Relaxed structures: In0.375Ga0.625As0.375Sb0.625/AlAs0.125Sb0.875 on GaSb(001)

Each layer is strained to the substrate's lattice, and an alloy is one quasirandom cell.

A superlattice of the two layers (Al24As14Ga15In9Sb34), relaxed in r2SCAN:
96
Lattice="8.6394 0 0 0 8.6394 0 0 0 36.5291" pbc="T T T"
Ga 4.275 4.186 0.65
Ga 4.233 0.133 0.651
In 0.08 0.011 0.844
Ga 0.027 4.261 0.764
As 6.424 4.21 2.037
As 2.2 4.205 2.085
As 2.327 0.102 2.22
Sb 6.312 0.087 2.267
Ga 2.228 2.199 3.567
In 2.305 6.431 3.591
Ga 6.415 2.329 3.653
In 6.308 6.297 3.692
Sb 0.027 2.225 5.046
Sb 4.289 2.295 5.249
Sb 0.017 6.451 5.173
As 4.268 6.319 5.359
In 8.633 0.055 6.788
In 4.319 8.546 6.78
In 0.11 4.301 6.911
Ga 4.208 4.391 6.899
Sb 6.389 4.343 8.436
As 2.256 4.353 8.442
Sb 2.151 8.621 8.54
Sb 6.486 8.603 8.55
Ga 2.205 2.312 9.858
Ga 6.436 2.192 9.959
Ga 2.115 6.336 9.976
Ga 6.566 6.426 10.079
Sb 0.029 2.289 11.364
As 0.047 6.319 11.422
Sb 4.287 2.206 11.483
Sb 4.304 6.446 11.533
In 0.12 8.552 12.857
Ga 4.201 0.03 12.968
Ga 0.004 4.376 12.999
Ga 4.331 4.303 13.093
As 2.236 0.063 14.439
Sb 6.413 0.059 14.398
As 2.157 4.272 14.376
As 6.495 4.286 14.428
Ga 2.168 2.191 15.766
Ga 6.495 2.25 15.867
In 2.239 6.465 15.908
In 6.391 6.422 16.026
Sb 0.048 2.16 17.376
Sb 4.293 2.186 17.362
Sb 0.039 6.5 17.626
As 4.272 6.498 17.596
Al 4.29 4.399 18.889
Al 4.222 8.601 18.932
Al 0.032 4.256 19.01
Al 0.124 0.082 19.073
Sb 6.446 0.043 20.448
As 2.22 0.045 20.47
Sb 2.207 4.295 20.519
Sb 6.438 4.287 20.464
Al 6.476 6.491 21.949
Al 2.177 6.603 21.884
Al 2.289 2.058 21.994
Al 6.344 2.155 22.064
Sb 0.012 2.143 23.448
As 4.3 2.139 23.505
Sb 0.022 6.503 23.459
Sb 4.308 6.498 23.48
Al 4.305 4.218 24.93
Al 8.637 0.01 25.021
Al 4.321 0.099 24.953
Al 0.014 4.315 24.995
Sb 2.174 0.016 26.536
Sb 6.463 0.016 26.536
Sb 2.176 4.301 26.538
Sb 6.464 4.302 26.539
Al 6.483 2.139 28.124
Al 2.155 2.155 28.105
Al 2.169 6.48 28.075
Al 6.466 6.498 28.094
Sb 0.012 2.134 29.676
Sb 4.306 2.123 29.662
Sb 0.011 6.501 29.662
Sb 4.304 6.51 29.65
Al 4.32 4.322 31.139
Al 8.63 4.31 31.193
Al 0.104 0.006 31.29
Al 4.215 8.63 31.275
As 2.171 0.008 32.741
Sb 6.467 0.001 32.745
Sb 2.184 4.308 32.692
Sb 6.442 4.301 32.729
Al 2.17 6.557 34.143
Al 2.256 2.082 34.192
Al 6.344 2.152 34.312
Al 6.457 6.466 34.272
As 4.263 2.143 35.691
Sb 0.015 2.198 35.664
Sb 0.033 6.399 35.734
Sb 4.271 6.491 35.778
